Relaxed structures: V2Ru

In V2Ru, one Ru atom in 9 was replaced by Fe, Pd or Os. All runs used one cell of 27 atoms, in which the atoms and the lattice relaxed.

V2Ru (I4/mmm), relaxed in r2SCAN+rVV10:
{"group": "I4/mmm", "cell": {"a": 2.953, "c": 9.011}, "sites": [["Ru", "2a", 0, 0, 0], ["V", "4e", 0, 0, 0.3309]]}

Fe substituting for Ru in V2Ru (I4/mmm), 1 in 9, relaxed in r2SCAN:
{"group": "I4/mmm", "cell": {"a": 8.854, "c": 9.005}, "sites": [["Fe", "2a", 0, 0, 0], ["Ru", "8h", 0.1666, 0.1666, 0.5], ["Ru", "8i", 0, 0.3319, 0], ["V", "4e", 0, 0, 0.3289], ["V", "16m", 0.1651, 0.1651, 0.167], ["V", "16n", 0, 0.3329, 0.3304]]}

Fe substituting for Ru in V2Ru (I4/mmm), 1 in 9, relaxed in PBEsol:
{"group": "I4/mmm", "cell": {"a": 8.804, "c": 8.946}, "sites": [["Fe", "2a", 0, 0, 0], ["Ru", "8h", 0.1666, 0.1666, 0.5], ["Ru", "8i", 0, 0.332, 0], ["V", "4e", 0, 0, 0.328], ["V", "16m", 0.1652, 0.1652, 0.1677], ["V", "16n", 0, 0.3329, 0.3297]]}

Fe substituting for Ru in V2Ru (I4/mmm), 1 in 9, relaxed in r2SCAN+rVV10:
{"group": "I4/mmm", "cell": {"a": 8.832, "c": 8.983}, "sites": [["Fe", "2a", 0, 0, 0], ["Ru", "8h", 0.1666, 0.1666, 0.5], ["Ru", "8i", 0, 0.3319, 0], ["V", "4e", 0, 0, 0.3288], ["V", "16m", 0.1651, 0.1651, 0.1671], ["V", "16n", 0, 0.3329, 0.3304]]}

Pd substituting for Ru in V2Ru (I4/mmm), 1 in 9, relaxed in r2SCAN:
{"group": "I4/mmm", "cell": {"a": 8.893, "c": 9.054}, "sites": [["Pd", "2a", 0, 0, 0], ["Ru", "8h", 0.1663, 0.1663, 0.5], ["Ru", "8i", 0, 0.3336, 0], ["V", "4e", 0, 0, 0.332], ["V", "16m", 0.1688, 0.1688, 0.1715], ["V", "16n", 0, 0.333, 0.331]]}

Pd substituting for Ru in V2Ru (I4/mmm), 1 in 9, relaxed in PBEsol:
{"group": "I4/mmm", "cell": {"a": 8.846, "c": 8.985}, "sites": [["Pd", "2a", 0, 0, 0], ["Ru", "8h", 0.1662, 0.1662, 0.5], ["Ru", "8i", 0, 0.3338, 0], ["V", "4e", 0, 0, 0.331], ["V", "16m", 0.1688, 0.1688, 0.172], ["V", "16n", 0, 0.333, 0.3303]]}

Pd substituting for Ru in V2Ru (I4/mmm), 1 in 9, relaxed in r2SCAN+rVV10:
{"group": "I4/mmm", "cell": {"a": 8.871, "c": 9.031}, "sites": [["Pd", "2a", 0, 0, 0], ["Ru", "8h", 0.1663, 0.1663, 0.5], ["Ru", "8i", 0, 0.3335, 0], ["V", "4e", 0, 0, 0.3318], ["V", "16m", 0.1687, 0.1687, 0.1714], ["V", "16n", 0, 0.333, 0.331]]}

Os substituting for Ru in V2Ru (I4/mmm), 1 in 9, relaxed in r2SCAN:
{"group": "I4/mmm", "cell": {"a": 8.887, "c": 9.033}, "sites": [["Os", "2a", 0, 0, 0], ["Ru", "8h", 0.1665, 0.1665, 0.5], ["Ru", "8i", 0, 0.3338, 0], ["V", "4e", 0, 0, 0.3305], ["V", "16m", 0.1668, 0.1668, 0.1689], ["V", "16n", 0, 0.3334, 0.331]]}

Os substituting for Ru in V2Ru (I4/mmm), 1 in 9, relaxed in PBEsol:
{"group": "I4/mmm", "cell": {"a": 8.834, "c": 8.977}, "sites": [["Os", "2a", 0, 0, 0], ["Ru", "8h", 0.1665, 0.1665, 0.5], ["Ru", "8i", 0, 0.3338, 0], ["V", "4e", 0, 0, 0.3298], ["V", "16m", 0.1668, 0.1668, 0.1697], ["V", "16n", 0, 0.3334, 0.3302]]}

Os substituting for Ru in V2Ru (I4/mmm), 1 in 9, relaxed in r2SCAN+rVV10:
{"group": "I4/mmm", "cell": {"a": 8.865, "c": 9.011}, "sites": [["Os", "2a", 0, 0, 0], ["Ru", "8h", 0.1665, 0.1665, 0.5], ["Ru", "8i", 0, 0.3338, 0], ["V", "4e", 0, 0, 0.3304], ["V", "16m", 0.1668, 0.1668, 0.169], ["V", "16n", 0, 0.3334, 0.3309]]}
